Relaxed point defects in BiGeSbO6 (P312)

Each is one defect in a periodic cell, named by the atoms that it adds and removes. Nearby atoms may have rearranged, and its site needn't be the most stable one. Unless it was free, the lattice is the bulk crystal's, which may come from another functional.

Bi in place of one O atom (Bi9Ge8O47Sb8, charge -1), loosely relaxed in r2SCAN:
72
Lattice="0 0 -10.0328 -5.1385 -8.9001 0 -10.2769 0 0" pbc="T T T"
Bi -10.346 -8.851 -10.01
Bi -12.635 -4.473 -9.952
Bi -8.128 -4.158 -10.013
Bi -5.489 -5.307 -9.427
O -6.244 -7.514 -8.867
O -3.336 -2.77 -8.709
O -0.946 -1.614 -8.603
O -3.366 -0.075 -8.624
O -11.051 -7.21 -8.499
O -8.641 -5.996 -8.495
O -10.798 -4.445 -8.548
O -8.633 -2.566 -8.511
O -6.17 -1.409 -8.532
O -13.517 -8.801 -8.432
O -13.386 -5.851 -8.37
Sb -5.192 -2.99 -7.656
Sb -7.713 -7.482 -7.579
Ge -2.595 -1.516 -7.609
Sb -12.712 -7.331 -7.404
Ge -10.187 -5.895 -7.42
Sb -10.254 -2.889 -7.433
Ge -7.688 -1.352 -7.404
Ge -5.126 -5.877 -6.934
O -4.161 -1.697 -6.559
O -1.664 -2.771 -6.465
O -1.952 -0.128 -6.531
O -9.311 -7.252 -6.421
O -9.56 -4.418 -6.392
O -6.837 -2.7 -6.429
O -12.136 -8.874 -6.306
O -11.68 -6.059 -6.288
O -9.297 -1.549 -6.345
O -14.349 -7.188 -6.24
O -6.755 -6.373 -6.21
O -4.627 -4.379 -6.055
Bi -5.053 -0.059 -5.051
Bi -7.686 -4.421 -4.997
Bi -2.591 -4.38 -5.007
Bi -0.098 -0.002 -4.985
O -10.984 -4.576 -3.697
O -3.523 -2.648 -3.67
O -1.007 -1.664 -3.658
O -11.23 -7.359 -3.625
O -6.05 -7.177 -3.615
O -8.737 -6.095 -3.622
O -3.555 -6.093 -3.642
O -5.825 -4.444 -3.612
O -8.644 -2.856 -3.628
O -6.195 -1.607 -3.6
O -8.494 -0.116 -3.596
O -3.13 -0.002 -3.616
Sb -12.916 -7.48 -2.551
Ge -10.339 -6.044 -2.6
Ge -5.128 -5.883 -2.611
Sb -10.35 -3.053 -2.612
Sb -7.687 -7.374 -2.509
Sb -5.142 -2.908 -2.55
Ge -7.767 -1.537 -2.533
Ge -2.574 -1.442 -2.526
O -4.358 -4.435 -1.62
O -9.356 -7.249 -1.475
O -4.293 -7.2 -1.49
O -11.87 -6.222 -1.482
O -6.724 -5.982 -1.527
O -9.85 -4.604 -1.536
O -6.806 -2.784 -1.457
O -1.691 -2.756 -1.523
O -9.322 -1.803 -1.484
O -4.163 -1.555 -1.482
O -1.846 -0.032 -1.461
O -7.21 -0.105 -1.435
Bi -10.251 -0.107 -0.011

Bi in place of one O atom (Bi9Ge8O47Sb8, charge +2, atomic moments summing to 0.8 μB), loosely relaxed in r2SCAN:
72
Lattice="0 0 -10.0328 -5.1385 -8.9001 0 -10.2769 0 0" pbc="T T T"
Bi -10.339 -0.315 -10.019
Bi -5.151 -0.025 -10.016
Bi -5.297 -5.698 -9.591
O -13.528 -5.981 -8.835
O -6.082 -7.566 -8.696
O -10.667 -4.472 -8.66
O -13.562 -8.832 -8.563
O -11.051 -7.206 -8.625
O -3.511 -2.88 -8.598
O -8.74 -2.569 -8.604
O -1.096 -1.767 -8.616
O -6.22 -1.531 -8.587
O -3.293 -0.117 -8.604
O -8.51 -6.025 -8.508
Sb -12.751 -7.322 -7.603
Sb -5.278 -3.006 -7.554
Sb -7.693 -7.535 -7.526
Ge -10.149 -5.929 -7.519
Ge -2.68 -1.572 -7.526
Ge -7.751 -1.352 -7.484
Sb -10.296 -2.936 -7.42
Ge -5.156 -5.794 -6.846
O -11.776 -5.971 -6.558
O -9.338 -7.251 -6.453
O -4.253 -1.658 -6.507
O -1.946 -0.177 -6.467
O -12.19 -8.844 -6.444
O -14.299 -7.095 -6.356
O -9.581 -4.459 -6.404
O -1.72 -2.852 -6.447
O -6.943 -2.695 -6.433
O -9.354 -1.537 -6.415
O -6.741 -6.358 -6.196
O -4.59 -4.308 -6.006
Bi -5.154 -0.004 -5.052
Bi -5.175 -8.86 -4.998
Bi -12.816 -4.459 -4.973
Bi -7.749 -4.404 -4.972
O -0.959 -1.559 -3.662
O -8.361 -8.896 -3.598
O -11.275 -7.243 -3.581
O -6.11 -7.186 -3.582
O -3.609 -6.137 -3.591
O -8.755 -6.03 -3.556
O -10.929 -4.497 -3.605
O -5.807 -4.446 -3.567
O -8.587 -2.781 -3.635
O -3.429 -2.739 -3.605
O -6.111 -1.601 -3.562
O -8.47 -0.082 -3.493
Ge -5.174 -5.909 -2.621
Sb -10.273 -2.938 -2.64
Ge -2.566 -1.407 -2.55
Sb -12.916 -7.428 -2.452
Sb -7.748 -7.37 -2.488
Ge -10.344 -5.984 -2.537
Sb -5.08 -2.943 -2.516
Ge -7.66 -1.482 -2.505
O -6.767 -5.968 -1.469
O -4.379 -4.499 -1.478
O -1.562 -2.62 -1.5
O -7.041 -8.898 -1.444
O -9.403 -7.2 -1.426
O -4.346 -7.174 -1.369
O -11.892 -6.064 -1.447
O -9.776 -4.473 -1.43
O -6.75 -2.778 -1.436
O -9.168 -1.865 -1.395
O -4.096 -1.624 -1.443
O -7.12 -0.048 -1.385
Bi -8.124 -4.101 -0.084
Bi -12.471 -4.282 -0.002

Bi in place of one O atom (Bi9Ge8O47Sb8, charge +4, atomic moments summing to 0.7 μB), loosely relaxed in r2SCAN:
72
Lattice="0 0 -10.0328 -5.1385 -8.9001 0 -10.2769 0 0" pbc="T T T"
Bi -10.217 -0.312 -10.021
Bi -5.288 -5.624 -9.917
O -10.732 -4.41 -8.678
O -6.168 -1.631 -8.663
O -13.488 -8.885 -8.554
O -11.162 -7.12 -8.65
O -8.6 -5.998 -8.563
O -3.438 -2.811 -8.648
O -8.74 -2.575 -8.648
O -1.028 -1.661 -8.604
O -3.221 -0.027 -8.642
O -5.931 -7.239 -8.42
O -3.644 -6.046 -8.388
Sb -5.158 -2.996 -7.595
Sb -12.726 -7.42 -7.492
Sb -7.729 -7.432 -7.511
Ge -10.217 -5.897 -7.531
Ge -2.628 -1.476 -7.544
Ge -7.673 -1.436 -7.516
Sb -10.28 -2.9 -7.432
Ge -5.034 -6.158 -6.988
O -9.37 -7.194 -6.462
O -11.811 -5.992 -6.497
O -6.862 -2.843 -6.549
O -4.19 -1.684 -6.512
O -6.927 -0.06 -6.462
O -1.96 -0.072 -6.461
O -9.625 -4.453 -6.442
O -4.55 -4.521 -6.383
O -1.68 -2.752 -6.444
O -9.239 -1.596 -6.41
O -6.718 -6.152 -6.325
O -14.284 -7.355 -6.195
Bi -12.8 -4.4 -5.013
Bi -7.765 -4.404 -5.018
Bi -10.325 -0.113 -4.96
Bi -5.087 -0.001 -5.022
O -6.091 -7.211 -3.665
O -13.813 -6.128 -3.653
O -5.759 -4.412 -3.733
O -11.237 -7.295 -3.584
O -8.725 -6.066 -3.567
O -10.953 -4.539 -3.607
O -8.644 -2.752 -3.603
O -3.458 -2.727 -3.592
O -1.026 -1.653 -3.572
O -6.168 -1.563 -3.601
O -3.194 -0.035 -3.583
O -8.528 -0.062 -3.451
Ge -5.146 -5.887 -2.824
Ge -10.311 -6.024 -2.557
Sb -10.303 -2.995 -2.594
Sb -5.139 -2.903 -2.582
Sb -12.883 -7.424 -2.477
Sb -7.71 -7.412 -2.517
Ge -7.709 -1.479 -2.505
Ge -2.594 -1.438 -2.489
O -6.713 -5.951 -1.565
O -4.404 -4.492 -1.605
O -11.857 -6.09 -1.454
O -6.798 -2.807 -1.494
O -9.355 -7.223 -1.432
O -4.335 -7.083 -1.385
O -9.772 -4.51 -1.418
O -1.607 -2.717 -1.405
O -4.154 -1.616 -1.437
O -7.144 -0.054 -1.378
O -1.855 -0.022 -1.435
O -9.239 -1.845 -1.344
Bi -8.147 -4.13 -0.05
Bi -10.282 -8.887 -0.016
Bi -12.479 -4.3 -0.004

Bi in place of one Sb atom (Bi9Ge8O48Sb7, charge -2), loosely relaxed in r2SCAN:
72
Lattice="0 0 -10.0328 -5.1385 -8.9001 0 -10.2769 0 0" pbc="T T T"
Bi -10.274 -8.842 -9.996
Bi -7.705 -4.451 -10.017
Bi -2.621 -4.478 -9.998
Bi -10.224 -0.035 -9.997
O -10.932 -7.137 -8.732
O -3.76 -5.894 -8.717
O -8.42 -0.315 -8.726
O -6.078 -7.225 -8.599
O -8.612 -6.011 -8.582
O -10.925 -4.476 -8.595
O -5.894 -4.454 -8.587
O -8.608 -2.882 -8.587
O -3.482 -2.77 -8.601
O -6.114 -1.642 -8.584
O -0.995 -1.628 -8.595
O -3.222 -0.053 -8.603
Bi -12.843 -7.419 -7.523
Sb -7.708 -7.414 -7.528
Ge -10.218 -5.9 -7.528
Ge -5.199 -5.902 -7.527
Sb -10.269 -2.971 -7.527
Sb -5.14 -2.973 -7.525
Ge -7.706 -1.554 -7.524
Ge -2.57 -1.485 -7.527
O -9.346 -7.236 -6.468
O -6.8 -6.021 -6.466
O -9.515 -4.455 -6.467
O -4.489 -4.481 -6.456
O -6.807 -2.89 -6.471
O -1.656 -2.774 -6.457
O -9.294 -1.651 -6.458
O -1.917 -0.052 -6.452
O -4.135 -1.639 -6.449
O -4.492 -7.157 -6.34
O -11.646 -5.896 -6.326
O -6.992 -0.318 -6.32
Bi -5.145 -8.847 -5.054
Bi -12.79 -4.478 -5.057
Bi -5.188 -0.037 -5.056
Bi -7.707 -4.455 -5.035
O -11.195 -7.229 -3.581
O -6.056 -7.215 -3.598
O -8.706 -6.094 -3.57
O -3.555 -6.077 -3.575
O -10.922 -4.501 -3.596
O -5.773 -4.498 -3.579
O -8.629 -2.758 -3.578
O -3.485 -2.758 -3.587
O -6.132 -1.631 -3.586
O -1.001 -1.64 -3.582
O -3.208 -0.055 -3.591
O -8.367 -0.045 -3.582
Sb -12.846 -7.421 -2.511
Sb -7.704 -7.438 -2.51
Ge -10.279 -5.939 -2.51
Ge -5.136 -5.937 -2.511
Sb -10.285 -2.963 -2.509
Sb -5.123 -2.962 -2.509
Ge -7.707 -1.481 -2.51
Ge -2.568 -1.485 -2.509
O -9.362 -7.229 -1.433
O -4.224 -7.235 -1.447
O -11.855 -6.086 -1.441
O -6.702 -6.102 -1.443
O -9.638 -4.502 -1.441
O -4.489 -4.501 -1.423
O -6.787 -2.766 -1.449
O -1.653 -2.769 -1.437
O -9.275 -1.643 -1.423
O -4.128 -1.646 -1.429
O -1.922 -0.056 -1.43
O -7.049 -0.045 -1.438

Bi in place of one Sb atom (Bi9Ge8O48Sb7, charge -1, atomic moments summing to 0.9 μB), relaxed in r2SCAN:
72
Lattice="0 0 -10.0328 -5.1385 -8.9001 0 -10.2769 0 0" pbc="T T T"
Bi -10.269 -8.878 -10.02
Bi -7.704 -4.451 -10.027
Bi -2.595 -4.457 -10.022
Bi -10.257 -0.023 -10.022
O -11.007 -7.158 -8.696
O -3.704 -5.948 -8.679
O -8.4 -0.242 -8.69
O -6.07 -7.223 -8.6
O -8.638 -6.035 -8.591
O -10.925 -4.483 -8.599
O -5.86 -4.466 -8.596
O -8.614 -2.849 -8.594
O -3.481 -2.771 -8.602
O -6.12 -1.64 -8.588
O -0.994 -1.627 -8.596
O -3.223 -0.053 -8.605
Bi -12.841 -7.422 -7.525
Sb -7.707 -7.42 -7.528
Ge -10.223 -5.904 -7.53
Ge -5.192 -5.905 -7.527
Sb -10.275 -2.969 -7.527
Sb -5.136 -2.97 -7.525
Ge -7.706 -1.548 -7.524
Ge -2.57 -1.485 -7.527
O -9.351 -7.233 -6.465
O -6.773 -6.044 -6.458
O -9.55 -4.468 -6.459
O -4.489 -4.487 -6.453
O -6.801 -2.857 -6.463
O -1.658 -2.776 -6.456
O -9.289 -1.648 -6.455
O -4.414 -7.174 -6.373
O -11.702 -5.953 -6.364
O -4.136 -1.637 -6.448
O -7.012 -0.243 -6.356
O -1.915 -0.052 -6.45
Bi -5.149 -8.88 -5.03
Bi -12.818 -4.456 -5.031
Bi -7.708 -4.455 -5.026
Bi -5.155 -0.023 -5.032
O -11.192 -7.227 -3.582
O -6.054 -7.22 -3.595
O -8.705 -6.089 -3.573
O -3.556 -6.074 -3.575
O -10.927 -4.5 -3.595
O -5.78 -4.5 -3.583
O -8.626 -2.761 -3.581
O -3.485 -2.763 -3.586
O -6.129 -1.627 -3.584
O -0.998 -1.637 -3.58
O -3.211 -0.054 -3.588
O -8.367 -0.046 -3.582
Sb -12.845 -7.42 -2.51
Sb -7.704 -7.429 -2.509
Ge -10.279 -5.938 -2.51
Ge -5.137 -5.936 -2.51
Sb -10.278 -2.968 -2.509
Sb -5.131 -2.967 -2.51
Ge -7.708 -1.482 -2.51
Ge -2.568 -1.486 -2.509
O -9.364 -7.233 -1.435
O -4.227 -7.235 -1.446
O -11.853 -6.084 -1.439
O -6.703 -6.096 -1.439
O -9.632 -4.503 -1.438
O -4.485 -4.5 -1.425
O -6.791 -2.769 -1.447
O -1.653 -2.773 -1.439
O -9.278 -1.639 -1.425
O -4.132 -1.644 -1.432
O -1.92 -0.054 -1.431
O -7.049 -0.047 -1.437

Bi in place of one Ge atom (Bi9Ge7O48Sb8, charge -1), loosely relaxed in r2SCAN:
72
Lattice="0 0 -10.0328 -5.1385 -8.9001 0 -10.2769 0 0" pbc="T T T"
O -6.333 -7.408 -8.797
O -13.534 -6.227 -8.795
O -5.814 -4.158 -8.803
O -11.075 -7.282 -8.6
O -10.919 -4.494 -8.612
O -8.637 -2.765 -8.614
O -3.453 -2.782 -8.558
O -0.995 -1.644 -8.608
O -6.136 -1.501 -8.597
O -8.381 -0.072 -8.568
O -3.335 -0.117 -8.6
O -8.707 -6.047 -8.548
Sb -12.719 -7.492 -7.53
Sb -7.83 -7.494 -7.524
Ge -10.277 -5.921 -7.522
Bi -5.137 -5.932 -7.531
Sb -10.277 -2.97 -7.525
Sb -5.139 -2.823 -7.526
Ge -7.721 -1.49 -7.53
Ge -2.559 -1.493 -7.526
O -9.475 -7.287 -6.454
O -11.84 -6.057 -6.491
O -6.83 -2.785 -6.501
O -4.139 -1.505 -6.452
O -6.945 -0.117 -6.454
O -1.89 -0.076 -6.491
O -9.633 -4.492 -6.436
O -1.647 -2.773 -6.444
O -9.281 -1.646 -6.443
O -14.228 -7.419 -6.27
O -7.006 -6.242 -6.251
O -4.47 -4.16 -6.248
Bi -7.738 -4.483 -5.018
Bi -2.581 -4.406 -5.016
Bi -10.233 -0.018 -5.016
Bi -5.143 -0.003 -4.999
O -11.204 -7.201 -3.578
O -6.036 -7.232 -3.576
O -8.702 -6.073 -3.584
O -3.562 -6.059 -3.569
O -10.917 -4.495 -3.587
O -5.809 -4.511 -3.574
O -8.634 -2.758 -3.59
O -3.484 -2.768 -3.593
O -6.138 -1.648 -3.569
O -1.002 -1.645 -3.583
O -8.355 -0.052 -3.599
O -3.203 -0.046 -3.58
Sb -12.857 -7.414 -2.511
Sb -7.693 -7.411 -2.51
Ge -10.278 -5.925 -2.511
Ge -5.139 -5.937 -2.509
Sb -10.276 -2.967 -2.511
Sb -5.137 -2.986 -2.507
Ge -7.716 -1.49 -2.511
Ge -2.564 -1.487 -2.51
O -9.354 -7.212 -1.451
O -4.244 -7.243 -1.453
O -11.846 -6.088 -1.425
O -6.709 -6.067 -1.442
O -9.643 -4.495 -1.431
O -4.463 -4.512 -1.443
O -6.8 -2.779 -1.435
O -1.645 -2.761 -1.439
O -9.274 -1.65 -1.435
O -4.131 -1.658 -1.441
O -1.918 -0.051 -1.425
O -7.074 -0.049 -1.442
Bi -12.808 -4.481 -0.006
Bi -7.699 -4.406 -0.001
Bi -5.137 -0.001 -0.022
Bi -0.045 -0.017 -0.004

Sb in place of one O atom (Bi8Ge8O47Sb9, charge +1), loosely relaxed in r2SCAN:
72
Lattice="0 0 -10.0328 -5.1385 -8.9001 0 -10.2769 0 0" pbc="T T T"
Bi -12.662 -4.491 -9.96
Bi -8.13 -4.184 -10.03
Sb -5.462 -5.254 -9.795
O -8.344 -8.856 -8.695
O -3.267 -2.759 -8.74
O -11.19 -7.093 -8.556
O -10.862 -4.39 -8.57
O -8.612 -2.591 -8.561
O -6.098 -1.52 -8.619
O -0.887 -1.507 -8.604
O -13.441 -8.871 -8.471
O -8.672 -5.963 -8.537
O -5.943 -7.027 -8.438
O -3.534 -6.036 -8.133
Sb -5.103 -3.089 -7.725
Ge -2.558 -1.434 -7.641
Sb -7.723 -7.364 -7.528
Ge -10.255 -5.858 -7.456
Sb -10.231 -2.849 -7.466
Ge -7.596 -1.432 -7.467
Sb -12.727 -7.423 -7.347
Ge -5.002 -6.132 -6.927
O -4.126 -1.73 -6.627
O -9.364 -7.204 -6.453
O -6.757 -2.802 -6.518
O -1.607 -2.641 -6.463
O -1.965 -0.017 -6.512
O -9.6 -4.414 -6.434
O -9.182 -1.601 -6.362
O -6.898 -0.059 -6.356
O -6.729 -6.117 -6.292
O -11.763 -6.035 -6.314
O -4.562 -4.528 -6.23
O -14.376 -7.442 -6.114
Bi -5.001 -0.104 -5.065
Bi -7.72 -4.354 -5.032
Bi -2.545 -4.323 -5.034
Bi -10.382 -0.191 -4.959
O -11.187 -7.383 -3.67
O -6.047 -7.243 -3.708
O -3.502 -6.032 -3.691
O -10.972 -4.591 -3.685
O -5.812 -4.463 -3.688
O -8.688 -6.119 -3.639
O -8.727 -2.783 -3.581
O -3.554 -2.693 -3.605
O -6.235 -1.605 -3.646
O -8.494 -0.095 -3.605
O -3.138 -0.075 -3.583
O -1.096 -1.76 -3.549
Ge -5.116 -5.932 -2.765
Sb -12.87 -7.456 -2.609
Ge -10.292 -6.068 -2.637
Sb -5.219 -2.904 -2.587
Sb -7.664 -7.434 -2.547
Sb -10.382 -3.087 -2.543
Ge -7.801 -1.502 -2.541
Ge -2.625 -1.493 -2.438
O -4.265 -7.198 -1.591
O -6.64 -6.06 -1.566
O -4.503 -4.44 -1.581
O -9.325 -7.271 -1.499
O -11.833 -6.206 -1.529
O -9.792 -4.63 -1.534
O -6.879 -2.794 -1.505
O -1.741 -2.861 -1.41
O -9.378 -1.74 -1.411
O -4.235 -1.578 -1.444
O -7.196 -0.088 -1.448
O -1.832 -0.071 -1.433
Bi -10.145 -0.105 -0.067
Bi -10.346 -8.837 -0.01

Sb in place of one O atom (Bi8Ge8O47Sb9, charge +3), loosely relaxed in r2SCAN:
72
Lattice="0 0 -10.0328 -5.1385 -8.9001 0 -10.2769 0 0" pbc="T T T"
Bi -10.302 -8.871 -10.018
Sb -5.225 -5.742 -9.981
Bi -12.52 -4.284 -10.001
Bi -10.223 -0.305 -10.026
O -10.771 -4.407 -8.652
O -3.347 -2.788 -8.727
O -3.203 -0.01 -8.659
O -11.208 -7.114 -8.631
O -8.69 -2.624 -8.632
O -0.975 -1.623 -8.594
O -6.163 -1.509 -8.64
O -13.526 -8.891 -8.532
O -8.655 -6.01 -8.547
O -5.962 -7.163 -8.434
O -3.681 -6.047 -8.424
Sb -5.208 -3.115 -7.757
Ge -2.639 -1.489 -7.577
Sb -12.78 -7.411 -7.48
Sb -7.749 -7.423 -7.501
Ge -10.259 -5.899 -7.508
Ge -7.648 -1.424 -7.5
Sb -10.261 -2.901 -7.443
Ge -5.07 -6.098 -6.992
O -4.215 -1.76 -6.615
O -9.412 -7.226 -6.465
O -11.863 -5.975 -6.492
O -6.835 -2.772 -6.505
O -1.665 -2.731 -6.463
O -1.987 -0.072 -6.461
O -9.636 -4.461 -6.431
O -9.235 -1.604 -6.405
O -6.971 -0.019 -6.421
O -6.756 -6.132 -6.313
O -4.495 -4.549 -6.29
O -14.362 -7.365 -6.23
Bi -5.077 -0.105 -5.084
Bi -2.551 -4.361 -5.039
Bi -7.742 -4.321 -5.045
Bi -10.336 -0.14 -4.97
O -6.053 -7.227 -3.664
O -5.78 -4.413 -3.694
O -11.182 -7.32 -3.608
O -13.789 -6.107 -3.649
O -8.673 -6.047 -3.573
O -10.923 -4.55 -3.586
O -8.66 -2.722 -3.591
O -3.5 -2.719 -3.579
O -1.042 -1.689 -3.569
O -6.185 -1.578 -3.579
O -3.185 -0.041 -3.595
O -8.518 -0.038 -3.463
Ge -5.127 -5.889 -2.83
Ge -10.266 -6.024 -2.57
Sb -10.303 -3.011 -2.563
Sb -12.827 -7.415 -2.508
Sb -7.693 -7.418 -2.537
Sb -5.162 -2.906 -2.538
Ge -7.73 -1.464 -2.493
Ge -2.604 -1.447 -2.487
O -4.433 -4.506 -1.564
O -11.809 -6.111 -1.47
O -6.655 -6.007 -1.534
O -6.827 -2.797 -1.466
O -9.312 -7.207 -1.439
O -4.293 -7.06 -1.37
O -9.701 -4.501 -1.401
O -1.621 -2.73 -1.394
O -9.274 -1.786 -1.357
O -4.165 -1.61 -1.421
O -7.148 -0.048 -1.377
O -1.849 -0.036 -1.45
Bi -8.053 -4.211 -0.005

Sb in place of one O atom (Bi8Ge8O47Sb9, charge +5), loosely relaxed in r2SCAN:
72
Lattice="0 0 -10.0328 -5.1385 -8.9001 0 -10.2769 0 0" pbc="T T T"
Sb -5.266 -5.688 -9.998
Bi -12.528 -4.208 -10
Bi -10.263 -0.363 -10.011
O -11.145 -7.182 -8.66
O -5.939 -7.194 -8.582
O -8.631 -5.989 -8.593
O -10.814 -4.449 -8.635
O -8.775 -2.628 -8.616
O -6.2 -1.77 -8.638
O -1.088 -1.749 -8.61
O -8.372 -0.033 -8.58
O -3.211 -0.028 -8.621
O -3.66 -6.072 -8.535
O -3.55 -2.744 -8.519
Sb -7.717 -7.4 -7.558
Sb -12.737 -7.455 -7.545
Ge -10.232 -5.928 -7.545
Ge -7.736 -1.471 -7.511
Ge -2.595 -1.431 -7.483
Sb -10.321 -2.943 -7.407
Sb -5.132 -2.801 -7.371
Ge -5.035 -6.129 -7.141
O -9.329 -7.179 -6.464
O -11.819 -6.056 -6.509
O -4.576 -4.479 -6.549
O -6.882 -2.874 -6.505
O -6.954 -0.097 -6.492
O -1.841 -0.012 -6.513
O -6.692 -6.106 -6.433
O -9.656 -4.485 -6.421
O -1.702 -2.747 -6.385
O -9.283 -1.614 -6.402
O -14.306 -7.3 -6.282
O -4.135 -1.524 -6.346
Bi -12.757 -4.451 -4.976
Bi -7.818 -4.455 -4.996
Bi -10.287 -0.074 -4.959
Bi -10.283 -8.757 -4.946
O -5.773 -4.388 -3.748
O -6.146 -7.191 -3.644
O -3.574 -6.152 -3.585
O -10.957 -4.512 -3.588
O -3.43 -2.789 -3.567
O -8.615 -2.731 -3.617
O -1.008 -1.622 -3.587
O -6.134 -1.518 -3.578
O -3.237 -0.038 -3.569
O -11.28 -7.213 -3.486
O -8.751 -6.065 -3.494
O -8.517 -0.014 -3.385
Ge -5.201 -5.865 -2.842
Sb -10.271 -2.961 -2.597
Sb -5.133 -2.898 -2.576
Sb -7.744 -7.427 -2.473
Ge -10.33 -5.976 -2.46
Ge -2.579 -1.452 -2.511
Ge -7.686 -1.449 -2.491
Sb -12.904 -7.387 -2.366
O -4.472 -4.547 -1.571
O -6.688 -5.981 -1.48
O -6.781 -2.783 -1.493
O -9.384 -7.231 -1.37
O -11.9 -6.01 -1.365
O -9.745 -4.479 -1.407
O -1.566 -2.68 -1.408
O -9.211 -1.816 -1.352
O -4.115 -1.658 -1.424
O -1.875 -0.029 -1.432
O -7.123 -0.028 -1.324
O -4.386 -7.062 -1.23
Bi -8.078 -4.141 -0.036
Bi -5.122 -0.026 -0.012

Sb in place of one O atom (Bi8Ge8O47Sb9, charge -1), loosely relaxed in r2SCAN:
72
Lattice="0 0 -10.0328 -5.1385 -8.9001 0 -10.2769 0 0" pbc="T T T"
Bi -10.282 -8.892 -9.999
Bi -2.568 -4.435 -9.993
Bi -8.225 -4.258 -10.029
Bi -10.256 -0.051 -9.977
Sb -5.525 -4.675 -9.481
O -8.634 -6.039 -8.553
O -10.824 -4.458 -8.568
O -3.252 -0.049 -8.557
O -5.986 -7.491 -8.52
O -11.057 -7.249 -8.529
O -13.59 -6.099 -8.542
O -8.61 -2.672 -8.487
O -3.32 -2.715 -8.532
O -0.922 -1.575 -8.495
O -8.361 -0.02 -8.478
O -6.107 -1.384 -8.442
Sb -12.723 -7.415 -7.457
Sb -7.674 -7.44 -7.514
Ge -10.206 -5.907 -7.473
Sb -5.121 -2.923 -7.524
Ge -2.535 -1.469 -7.455
Ge -5.057 -5.976 -7.389
Sb -10.264 -2.934 -7.412
Ge -7.685 -1.422 -7.392
O -14.399 -7.199 -6.395
O -9.303 -7.194 -6.415
O -6.666 -6.165 -6.399
O -11.755 -6.052 -6.392
O -9.564 -4.472 -6.411
O -4.483 -4.474 -6.358
O -1.633 -2.775 -6.359
O -6.791 -2.737 -6.386
O -4.125 -1.648 -6.412
O -1.962 -0.06 -6.364
O -9.268 -1.613 -6.332
O -7.054 -0.004 -6.287
Bi -5.149 -8.848 -4.993
Bi -7.695 -4.477 -5.013
Bi -2.643 -4.464 -5.004
Bi -5.079 -0.008 -4.994
O -3.622 -6.273 -3.729
O -11.001 -4.518 -3.716
O -5.784 -4.481 -3.721
O -3.502 -2.622 -3.705
O -11.262 -7.315 -3.608
O -6.143 -7.214 -3.642
O -8.781 -6.09 -3.608
O -8.651 -2.839 -3.629
O -6.168 -1.601 -3.615
O -1.003 -1.541 -3.601
O -8.387 -8.895 -3.532
O -8.453 -0.148 -3.538
Ge -5.155 -5.948 -2.653
Ge -10.39 -5.988 -2.6
Sb -10.361 -2.986 -2.626
Sb -5.125 -2.954 -2.62
Sb -12.924 -7.496 -2.506
Sb -7.746 -7.358 -2.468
Ge -7.739 -1.563 -2.507
Ge -2.597 -1.428 -2.499
O -4.243 -4.521 -1.833
O -9.883 -4.552 -1.558
O -4.322 -7.234 -1.48
O -11.941 -6.143 -1.495
O -6.728 -5.969 -1.543
O -6.793 -2.85 -1.522
O -1.701 -2.739 -1.514
O -4.176 -1.657 -1.451
O -9.42 -7.184 -1.433
O -9.281 -1.824 -1.422
O -7.13 -0.111 -1.403
O -1.937 -0.001 -1.39

Sb in place of one O atom (Bi8Ge8O47Sb9, charge +2, atomic moments summing to 0.7 μB), loosely relaxed in r2SCAN:
72
Lattice="0 0 -10.0328 -5.1385 -8.9001 0 -10.2769 0 0" pbc="T T T"
Bi -12.567 -4.404 -9.99
Bi -8.098 -4.205 -10.029
Sb -5.418 -5.514 -9.863
O -8.356 -8.885 -8.674
O -3.278 -2.783 -8.738
O -11.226 -7.065 -8.6
O -10.801 -4.378 -8.627
O -8.639 -2.594 -8.608
O -6.116 -1.52 -8.643
O -0.913 -1.533 -8.601
O -13.471 -8.864 -8.515
O -8.675 -5.99 -8.538
O -5.977 -7.111 -8.41
O -3.653 -6.011 -8.226
Sb -5.135 -3.105 -7.743
Ge -2.585 -1.459 -7.618
Sb -7.756 -7.398 -7.504
Ge -10.266 -5.866 -7.477
Sb -10.232 -2.855 -7.465
Ge -7.606 -1.415 -7.499
Sb -12.773 -7.393 -7.413
Ge -5.05 -6.116 -6.911
O -4.154 -1.755 -6.627
O -9.41 -7.213 -6.455
O -6.787 -2.78 -6.53
O -1.616 -2.673 -6.47
O -1.991 -0.042 -6.476
O -11.825 -5.985 -6.4
O -9.61 -4.426 -6.441
O -9.188 -1.59 -6.392
O -6.922 -0.021 -6.411
O -6.764 -6.121 -6.29
O -4.559 -4.532 -6.214
O -14.376 -7.416 -6.15
Bi -5.047 -0.116 -5.074
Bi -7.717 -4.324 -5.038
Bi -2.552 -4.324 -5.031
Bi -10.356 -0.182 -4.962
O -11.166 -7.355 -3.655
O -6.048 -7.241 -3.697
O -13.764 -6.048 -3.693
O -5.798 -4.46 -3.658
O -8.666 -6.074 -3.605
O -10.942 -4.574 -3.637
O -8.703 -2.755 -3.588
O -3.536 -2.72 -3.564
O -1.085 -1.735 -3.551
O -6.208 -1.621 -3.611
O -8.476 -0.078 -3.579
O -3.172 -0.067 -3.586
Ge -5.095 -5.938 -2.79
Sb -12.84 -7.441 -2.586
Sb -7.673 -7.435 -2.553
Ge -10.268 -6.046 -2.61
Sb -10.348 -3.05 -2.551
Sb -5.197 -2.923 -2.535
Ge -7.767 -1.488 -2.528
Ge -2.626 -1.476 -2.451
O -4.256 -7.169 -1.56
O -9.307 -7.236 -1.474
O -11.808 -6.167 -1.516
O -6.635 -6.057 -1.545
O -9.749 -4.565 -1.464
O -4.475 -4.483 -1.531
O -6.871 -2.805 -1.478
O -1.687 -2.813 -1.392
O -9.337 -1.752 -1.394
O -4.213 -1.592 -1.418
O -7.163 -0.074 -1.435
O -1.844 -0.061 -1.441
Bi -10.333 -8.843 -0.003
Bi -10.169 -0.171 -0.043
